Relaxed surfaces of Eu3Bi2S4F4 (I4/mmm)

Miller indices refer to the conventional cell with roughly a = 4.0 Å, c = 32.7 Å. A slab's termination, or an adsorbate's site, needn't be the most stable one. Unless it was free, the lattice is the bulk crystal's, which may come from another functional.

A (001) slab (2 Bi, 3 Eu, 4 F and 4 S atoms, net moment 20.5 μB), relaxed in r2SCAN+rVV10:
13
Lattice="4.0438 0 0 0 4.0438 0 0 0 28.2474" pbc="T T F"
Bi 2.022 2.022 7.813
S 0 0 7.863
S 2.022 2.022 10.32
Eu 0 0 11.16
F 2.022 0 12.751
F 0 2.022 12.751
Eu 2.022 2.022 14.124
F 2.022 0 15.496
F 0 2.022 15.496
Eu 0 0 17.087
S 2.022 2.022 17.927
S 0 0 20.384
Bi 2.022 2.022 20.435

A (001) slab with Eu2F6 beyond the crystal's formula (4 Bi, 8 Eu, 14 F and 8 S atoms, net moment 53.4 μB), relaxed in r2SCAN+rVV10:
34
Lattice="4.0438 0 0 0 8.0877 0 0 0 34.217" pbc="T T F"
F 3.459 4.023 7.224
Eu 1.437 4.05 8.221
F 1.425 6.507 8.248
F 1.424 1.583 8.258
Eu 3.426 0.006 8.98
F 3.427 1.92 10.397
F 3.427 6.165 10.386
F 1.409 4.041 10.483
F 1.406 8.086 10.457
Eu 1.403 2.027 11.795
Eu 1.403 6.057 11.791
S 3.427 4.044 12.879
S 3.425 8.084 12.894
Bi 3.502 4.042 15.399
Bi 3.503 8.087 15.412
S 1.336 2.02 15.496
S 1.335 6.063 15.499
S 3.779 0.002 18.721
S 3.778 4.045 18.718
Bi 1.612 2.024 18.818
Bi 1.611 6.066 18.805
S 1.688 2.025 21.337
S 1.689 6.066 21.324
Eu 3.711 0.008 22.423
Eu 3.711 4.039 22.426
F 3.705 2.023 23.733
F 1.687 4.146 23.831
F 3.708 6.067 23.76
F 1.687 7.989 23.82
Eu 1.689 6.074 25.237
Eu 3.678 2.032 25.995
F 3.69 4.488 25.969
F 3.69 7.652 25.959
F 1.655 2.006 26.993

A (001) slab with Eu2F6 beyond the crystal's formula (4 Bi, 8 Eu, 14 F and 8 S atoms, net moment 53.3 μB), relaxed in r2SCAN+rVV10:
34
Lattice="4.0438 0 0 0 8.0877 0 0 0 37.4002" pbc="T T F"
F 2.022 7.189 9.33
F 0 2.113 9.407
F 2.022 4.499 9.476
Eu 0 5.985 9.705
Eu 2.022 2.292 10.53
F 2.022 0.36 11.958
F 0 2.252 12.039
F 0 6.189 11.962
F 2.022 4.062 12.132
Eu 0 0.162 13.319
Eu 0 4.228 13.499
S 2.022 6.287 14.441
S 2.022 2.143 14.532
Bi 2.022 2.119 17.038
S 0 4.286 16.984
Bi 2.022 6.183 16.972
S 0 0.227 17.181
S 2.022 5.839 20.219
S 2.022 1.78 20.417
Bi 0 3.946 20.363
Bi 0 7.97 20.428
S 0 3.922 22.868
S 0 7.866 22.959
Eu 2.022 1.838 23.901
Eu 2.022 5.904 24.081
F 0 2.004 25.268
F 2.022 3.813 25.361
F 0 5.706 25.443
F 2.022 7.964 25.438
Eu 0 3.774 26.87
Eu 2.022 0.081 27.696
F 0 1.566 27.924
F 2.022 3.953 27.993
F 0 6.965 28.07

A (001) slab with Bi2S4 beyond the crystal's formula (6 Bi, 6 Eu, 8 F and 12 S atoms, net moment 39.7 μB), relaxed in r2SCAN+rVV10:
32
Lattice="4.0438 0 0 0 8.0877 0 0 0 34.7257" pbc="T T F"
S 2.022 2.022 7.888
S 2.022 6.066 7.945
Bi 0 4.087 8.248
Bi 0 8.044 8.248
S 0 0.028 10.758
S 0 4.016 10.758
Bi 2.022 2.022 10.98
S 2.022 2.022 13.526
S 2.022 6.066 13.534
Eu 0 4.175 14.398
Eu 0 7.956 14.398
F 2.022 0.015 16.025
F 0 2.022 15.995
F 2.022 4.029 16.025
F 0 6.066 16.06
Eu 2.022 2.022 17.363
Eu 2.022 6.066 17.363
F 2.022 0.015 18.701
F 0 2.022 18.731
F 2.022 4.029 18.701
F 0 6.066 18.666
Eu 0 4.175 20.328
Eu 0 7.956 20.328
S 2.022 2.022 21.2
S 2.022 6.066 21.192
Bi 2.022 2.022 23.746
S 0 0.028 23.968
S 0 4.016 23.968
Bi 0 4.087 26.478
Bi 0 8.044 26.478
S 2.022 2.022 26.838
S 2.022 6.066 26.781
